Relaxed structures: Fm-3m Pt(100) on P21/c Pd7Se2(001)

4 cells of Pt(100) on 1 of Pd7Se2(001), with [01-1] along [010]; the film is strained by +0.0% and −3.6% in the plane and +2.6% along its normal. The learned potential PET-MAD placed the film on the substrate, for up to three pairs of terminations. DFT then relaxed up to 6 Å on each side of the interface, with the rest of the substrate held and the rest of the film rigid, and the same atoms of each slab alone.

The interface (Pd21Pt24Se6), relaxed in r2SCAN+rVV10:
51
Lattice="5.3641 0 0 0 5.5676 0 0 0 38.4" pbc="T T F"
Se 4.343 0.734 6.661
Pd 0.04 2.848 7.378
Pd 2.725 2.048 7.857
Pd 0.826 0.006 8.038
Pd 3.553 4.781 8.523
Se 1.523 3.588 9.348
Pd 4.818 1.934 9.811
Pd 2.137 0.941 10.307
Pd 5.297 4.821 10.813
Pd 2.966 3.422 11.409
Se 3.905 0.992 11.998
Pd 0.531 2.441 12.258
Pd 1.84 5.489 12.809
Pd 4.522 4.734 13.61
Pd 3.213 2.215 14.162
Se 1.223 3.664 14.422
Pd 0.381 1.278 14.884
Pd 2.715 5.343 15.523
Pd 4.836 3.595 16.221
Pd 2.079 2.668 16.82
Se 4.135 1.293 16.926
Pd 0.814 0.091 17.4
Pd 3.322 4.844 18.214
Pd 4.641 2.613 19.196
Se 1.419 3.781 19.273
Pd 2.234 1.49 19.383
Pd 5.2 0.009 19.918
Pt 3.825 1.373 21.691
Pt 1.254 4.095 21.71
Pt 3.902 4.084 21.717
Pt 1.162 1.362 21.821
Pt 2.554 2.751 23.739
Pt 5.223 2.75 23.785
Pt 2.562 5.524 23.751
Pt 5.232 5.521 23.753
Pt 1.208 1.365 25.756
Pt 3.887 1.364 25.774
Pt 1.216 4.152 25.776
Pt 3.894 4.151 25.758
Pt 2.548 2.765 27.776
Pt 5.23 2.765 27.776
Pt 2.548 5.549 27.776
Pt 5.23 5.549 27.776
Pt 1.206 1.373 29.788
Pt 3.888 1.373 29.788
Pt 1.206 4.157 29.788
Pt 3.888 4.157 29.788
Pt 2.548 2.767 31.752
Pt 5.23 2.767 31.752
Pt 2.548 5.551 31.752
Pt 5.23 5.551 31.752

The strained slab of Fm-3m Pt(100) alone (Pt24), relaxed in r2SCAN+rVV10:
24
Lattice="5.3641 0 0 0 5.5676 0 0 0 23.04" pbc="T T F"
Pt 1.201 1.385 6.539
Pt 3.883 1.385 6.539
Pt 1.201 4.169 6.539
Pt 3.883 4.169 6.539
Pt 2.542 2.776 8.506
Pt 5.224 2.776 8.506
Pt 2.542 5.56 8.506
Pt 5.224 5.56 8.506
Pt 1.201 1.381 10.505
Pt 3.883 1.381 10.505
Pt 1.201 4.165 10.505
Pt 3.883 4.165 10.505
Pt 2.542 2.77 12.522
Pt 5.224 2.77 12.522
Pt 2.542 5.554 12.522
Pt 5.224 5.554 12.522
Pt 1.2 1.378 14.534
Pt 3.882 1.378 14.534
Pt 1.2 4.162 14.534
Pt 3.882 4.162 14.534
Pt 2.542 2.772 16.497
Pt 5.224 2.772 16.497
Pt 2.542 5.556 16.497
Pt 5.224 5.556 16.497

The interface (Pd21Pt24Se6), relaxed in r2SCAN+rVV10:
51
Lattice="5.3641 0 0 0 5.5676 0 0 0 38.4" pbc="T T F"
Se 4.438 0.881 6.81
Pd 2.882 4.628 7.032
Pd 5.252 3.014 7.762
Pd 2.645 1.944 8.116
Pd 0.594 0.015 8.497
Pd 3.463 4.618 9.54
Se 1.393 3.397 9.749
Pd 4.702 1.877 10.205
Pd 2.043 1.083 10.732
Pd 0.065 4.825 11.326
Pd 3.115 3.37 12.013
Se 3.905 0.992 12.462
Pd 0.531 2.441 12.722
Pd 1.84 5.489 13.274
Pd 4.522 4.734 14.075
Pd 3.213 2.215 14.627
Se 1.229 3.679 14.918
Pd 0.401 1.29 15.33
Pd 2.732 5.365 16.026
Pd 4.701 3.546 16.672
Pd 1.984 2.891 17.293
Se 3.994 1.317 17.427
Pd 0.735 0.077 17.774
Pd 3.872 4.513 19.176
Pd 5.353 2.148 19.401
Pd 2.712 1.468 19.552
Se 1.484 4.216 19.554
Pt 1.28 0.182 21.504
Pt 4.005 0.21 21.596
Pt 1.35 2.902 21.631
Pt 4.011 3.004 21.602
Pt 2.661 1.561 23.633
Pt 5.345 1.559 23.624
Pt 2.664 4.356 23.611
Pt 5.339 4.363 23.597
Pt 1.313 0.163 25.62
Pt 3.997 0.177 25.629
Pt 1.317 2.955 25.617
Pt 4.002 2.966 25.633
Pt 2.655 1.564 27.633
Pt 5.337 1.564 27.633
Pt 2.655 4.348 27.633
Pt 5.337 4.348 27.633
Pt 1.313 0.172 29.645
Pt 3.995 0.172 29.645
Pt 1.313 2.956 29.645
Pt 3.995 2.956 29.645
Pt 2.655 1.566 31.609
Pt 5.337 1.566 31.609
Pt 2.655 4.35 31.609
Pt 5.337 4.35 31.609
